Relaxed structures from a DFT study of CH3CC adsorbed on Si-terminated Mo5Si3(110)

They can include metastable forms and reference structures, such as a clean host or a free molecule. Learned potentials proposed many of the starting structures, and made any amorphous part.

A slab (C3H3Mo30Si24), relaxed in rev-vdW-DF2 with the first 21 atoms held:
60
Lattice="10.0396 0 0 -0.743 10.012 0 0 0 22.5" pbc="T T F"
Si 9.141 0.834 6
Si 7.344 2.503 6
Si 5.547 4.172 6
Si 3.75 5.84 6
Si 1.953 7.509 6
Si 0.156 9.178 6
Mo 6.842 0.161 7.01
Mo 1.4 1.508 7.01
Mo 3.248 3.498 7.01
Mo 7.846 4.845 7.01
Mo -0.346 6.835 7.01
Mo 4.251 8.183 7.01
Si 4.121 0.834 7.129
Si 0.527 4.172 7.129
Si 6.973 7.509 7.129
Mo 8.93 2.409 8.058
Mo 5.758 2.597 8.058
Mo 5.335 5.746 8.058
Mo 2.164 5.935 8.058
Mo 1.741 9.083 8.058
Mo 8.61 9.272 8.058
Si 0.771 0.828 9.376
Si 7.455 0.821 9.405
Mo 3.235 1.66 9.405
Mo 1.41 3.354 9.423
Si 3.882 4.176 9.378
Si 7.214 4.168 9.377
Mo -0.353 4.992 9.423
Mo 7.861 6.686 9.405
Si 0.283 7.518 9.378
Si 3.634 7.518 9.373
Mo 5.01 0.013 9.466
Mo 6.088 8.334 9.466
Mo 8.931 2.41 10.705
Mo 2.168 5.939 10.706
Mo 5.765 2.557 10.759
Mo 5.34 5.785 10.753
Mo 1.78 9.091 10.753
Mo 8.568 9.276 10.759
Mo 1.4 1.52 11.717
Mo 3.244 3.521 11.723
Mo 7.858 4.846 11.717
Mo -0.323 6.832 11.723
Si 4.02 0.93 11.774
Si 0.533 4.178 11.829
Si 7.076 7.415 11.774
Mo 4.228 8.157 11.875
Mo 6.903 0.226 11.973
Si 9.22 0.885 12.793
Si 7.389 2.586 12.793
Si 5.543 4.178 12.754
Si 3.733 5.807 12.795
Si 1.92 7.49 12.795
Si 0.162 9.174 12.754
C 5.06 9.051 13.478
C 5.795 9.844 14.17
C 6.976 0.31 15.489
H 8.068 0.214 15.604
H 6.736 1.377 15.622
H 5.74 9.746 16.286

A slab (C3H3Mo30Si24), relaxed in rev-vdW-DF2 with the first 21 atoms held:
60
Lattice="10.0396 0 0 -0.743 10.012 0 0 0 22.5" pbc="T T F"
Si 9.141 0.834 6
Si 7.344 2.503 6
Si 5.547 4.172 6
Si 3.75 5.84 6
Si 1.953 7.509 6
Si 0.156 9.178 6
Mo 6.842 0.161 7.01
Mo 1.4 1.508 7.01
Mo 3.248 3.498 7.01
Mo 7.846 4.845 7.01
Mo -0.346 6.835 7.01
Mo 4.251 8.183 7.01
Si 4.121 0.834 7.129
Si 0.527 4.172 7.129
Si 6.973 7.509 7.129
Mo 8.93 2.409 8.058
Mo 5.758 2.597 8.058
Mo 5.335 5.746 8.058
Mo 2.164 5.935 8.058
Mo 1.741 9.083 8.058
Mo 8.61 9.272 8.058
Si 0.759 0.848 9.381
Si 7.465 0.825 9.387
Mo 3.227 1.665 9.419
Mo 1.399 3.362 9.422
Si 3.859 4.187 9.381
Si 7.214 4.174 9.38
Mo -0.361 4.997 9.424
Mo 7.852 6.693 9.41
Si 0.276 7.516 9.381
Si 3.635 7.513 9.387
Mo 6.078 8.339 9.429
Mo 4.99 0.028 9.505
Mo 8.912 2.41 10.729
Mo 5.724 2.562 10.718
Mo 2.162 5.953 10.729
Mo 1.775 9.12 10.718
Mo 5.334 5.756 10.752
Mo 8.599 9.273 10.752
Mo 1.375 1.537 11.734
Mo 3.218 3.521 11.734
Mo 7.854 4.858 11.723
Mo -0.359 6.827 11.723
Mo 6.856 0.127 11.832
Si 0.519 4.179 11.827
Si 7.024 7.461 11.776
Mo 4.287 8.169 11.834
Si 3.961 0.984 11.951
Si 7.336 2.53 12.745
Si 5.54 4.144 12.744
Si 1.925 7.514 12.746
Si 0.182 9.187 12.744
Si 9.159 0.843 12.798
Si 3.743 5.821 12.799
C 4.983 0.036 13.127
C 5.119 9.22 13.664
H 6.417 8.041 14.903
C 5.604 8.774 14.992
H 4.777 8.31 15.556
H 5.972 9.639 15.567

A slab (C3H3Mo30Si24), relaxed in rev-vdW-DF2 with the first 21 atoms held:
60
Lattice="10.0396 0 0 -0.743 10.012 0 0 0 22.5" pbc="T T F"
Si 9.141 0.834 6
Si 7.344 2.503 6
Si 5.547 4.172 6
Si 3.75 5.84 6
Si 1.953 7.509 6
Si 0.156 9.178 6
Mo 6.842 0.161 7.01
Mo 1.4 1.508 7.01
Mo 3.248 3.498 7.01
Mo 7.846 4.845 7.01
Mo -0.346 6.835 7.01
Mo 4.251 8.183 7.01
Si 4.121 0.834 7.129
Si 0.527 4.172 7.129
Si 6.973 7.509 7.129
Mo 8.93 2.409 8.058
Mo 5.758 2.597 8.058
Mo 5.335 5.746 8.058
Mo 2.164 5.935 8.058
Mo 1.741 9.083 8.058
Mo 8.61 9.272 8.058
Si 0.771 0.828 9.377
Si 7.455 0.821 9.405
Mo 3.234 1.66 9.405
Mo 1.41 3.355 9.423
Si 3.882 4.176 9.378
Si 7.214 4.168 9.376
Mo -0.353 4.992 9.423
Mo 7.861 6.686 9.405
Si 0.283 7.518 9.378
Si 3.634 7.518 9.373
Mo 5.01 0.013 9.465
Mo 6.088 8.334 9.465
Mo 8.931 2.41 10.705
Mo 2.168 5.939 10.706
Mo 5.765 2.557 10.76
Mo 5.34 5.786 10.753
Mo 1.78 9.091 10.753
Mo 8.568 9.276 10.759
Mo 1.399 1.52 11.718
Mo 3.243 3.52 11.723
Mo 7.857 4.846 11.717
Mo -0.324 6.833 11.723
Si 4.02 0.93 11.774
Si 0.533 4.178 11.829
Si 7.075 7.415 11.775
Mo 4.227 8.158 11.875
Mo 6.902 0.225 11.973
Si 9.219 0.885 12.793
Si 7.389 2.586 12.793
Si 5.542 4.179 12.754
Si 3.732 5.807 12.794
Si 1.92 7.49 12.795
Si 0.162 9.174 12.755
C 5.058 9.052 13.478
C 5.794 9.843 14.171
C 6.979 0.307 15.49
H 8.065 0.171 15.617
H 6.778 1.384 15.609
H 5.713 9.77 16.287
